Relaxed surfaces of Y3CNF2 (P21/m)

Miller indices refer to the conventional cell with roughly a = 6.2 Å, b = 3.6 Å, c = 9.5 Å, beta = 102.7°. A slab's termination, or an adsorbate's site, needn't be the most stable one. Unless it was free, the lattice is the bulk crystal's, which may come from another functional.

A (001) slab (4 C, 8 F, 4 N and 12 Y atoms), relaxed in r2SCAN:
28
Lattice="3.5909 0 0 0 6.2154 0 0 0 32.3382" pbc="T T F"
F 0.898 1.509 7.63
F 2.693 4.687 7.639
Y 2.693 0.525 8.797
Y 0.898 3.609 8.775
N 0.898 5.707 10.022
C 2.693 2.573 10.055
Y 2.693 4.648 11.548
Y 0.898 1.567 11.554
C 0.898 3.642 13.05
N 2.693 0.511 13.083
Y 2.693 2.609 14.33
Y 0.898 5.69 14.302
F 2.693 4.713 15.43
F 0.898 1.524 15.451
F 2.693 2.638 16.887
F 0.898 5.665 16.909
Y 0.898 1.554 18.009
Y 2.693 4.687 18.037
C 2.693 0.52 19.289
N 0.898 3.652 19.256
Y 2.693 2.595 20.784
Y 0.898 5.73 20.79
C 0.898 1.59 22.283
N 2.693 4.671 22.317
Y 0.898 3.638 23.541
Y 2.693 0.553 23.563
F 2.693 2.653 24.708
F 0.898 5.691 24.7

A (11-2) slab (8 C, 16 F, 8 N and 24 Y atoms), relaxed in r2SCAN:
56
Lattice="7.1782 0 0 1.8076 10.5968 0 0 0 25.0991" pbc="T T F"
F 2.705 5.327 7.172
F 6.287 5.078 7.427
Y 4.507 6.424 8.087
Y 8.083 6.423 8.101
C 6.299 7.997 8.428
N 2.691 7.986 8.522
Y 4.511 9.804 8.605
Y 8.085 9.815 8.63
C 4.521 0.968 8.838
N 0.863 0.995 8.866
Y 2.695 2.527 8.931
Y 6.282 2.56 8.917
F 0.954 4.148 9.093
F 4.443 4.154 9.117
F 4.473 6.367 10.315
F 8.104 6.362 10.349
Y 2.713 7.909 10.807
Y 6.281 7.892 10.791
C 4.487 9.499 11.082
N 8.096 9.486 11.09
Y 0.906 0.745 11.225
Y 4.48 0.731 11.208
C 2.707 2.578 11.327
N 6.271 2.641 11.276
Y 0.907 4.194 11.592
Y 4.478 4.165 11.573
F 6.247 5.691 11.941
F 2.739 5.699 11.953
F 2.654 7.944 13.147
F 6.324 7.953 13.158
Y 4.486 9.449 13.507
Y 8.094 9.478 13.526
N 4.493 0.406 13.823
C 0.878 0.469 13.772
Y 2.68 2.301 13.874
Y 6.283 2.316 13.891
C 0.906 4.144 14.017
N 4.476 4.157 14.009
Y 2.68 5.734 14.292
Y 6.29 5.751 14.308
F 4.467 7.281 14.75
F 8.098 7.276 14.784
F 4.439 9.495 16.006
F 8.128 9.489 15.982
Y 0.89 0.519 16.168
Y 4.482 0.486 16.182
N 2.722 2.051 16.233
C 6.243 2.079 16.261
Y 0.882 3.84 16.494
Y 4.486 3.829 16.469
N 2.702 5.658 16.577
C 6.272 5.646 16.671
Y 4.488 7.22 16.998
Y 8.064 7.22 17.012
F 6.285 8.565 17.672
F 2.688 8.316 17.927

A (201) slab (8 C, 16 F, 8 N and 24 Y atoms), relaxed in r2SCAN:
56
Lattice="3.5909 0 0 0 21.1639 0 0 0 25.1138" pbc="T T F"
F 2.693 14.353 7.2
F 0.898 3.497 7.446
Y 2.693 4.849 8.144
Y 0.898 15.51 8.066
N 2.693 16.981 8.449
C 0.898 6.482 8.499
Y 2.693 8.221 8.642
Y 0.898 18.937 8.588
C 2.693 20.649 8.816
Y 0.898 1.101 8.893
N 0.898 10.029 8.882
Y 2.693 11.552 8.946
F 0.898 13.152 8.986
F 2.693 2.677 9.241
F 0.898 15.364 10.27
F 2.693 4.886 10.419
Y 0.898 6.342 10.818
Y 2.693 16.987 10.784
N 2.693 7.943 11.11
C 0.898 18.568 11.062
Y 0.898 9.785 11.244
Y 2.693 20.418 11.184
N 0.898 1.107 11.33
C 2.693 11.636 11.293
Y 0.898 13.247 11.554
Y 2.693 2.636 11.655
F 0.898 4.144 11.955
F 2.693 14.76 11.955
F 0.898 6.404 13.158
F 2.693 17.02 13.158
Y 0.898 18.528 13.459
Y 2.693 7.917 13.56
C 0.898 9.528 13.82
N 2.693 20.057 13.783
Y 0.898 0.746 13.93
Y 2.693 11.379 13.869
N 0.898 13.22 14.004
C 2.693 2.596 14.052
Y 0.898 4.177 14.33
Y 2.693 14.822 14.296
F 0.898 16.278 14.695
F 2.693 5.8 14.844
F 0.898 18.487 15.873
F 2.693 8.012 16.128
Y 0.898 9.612 16.168
N 2.693 11.135 16.232
Y 2.693 20.063 16.22
C 0.898 0.515 16.298
Y 2.693 2.227 16.526
Y 0.898 12.942 16.472
C 2.693 14.682 16.614
N 0.898 4.183 16.665
Y 2.693 5.654 17.048
Y 0.898 16.315 16.97
F 2.693 17.667 17.667
F 0.898 6.811 17.914
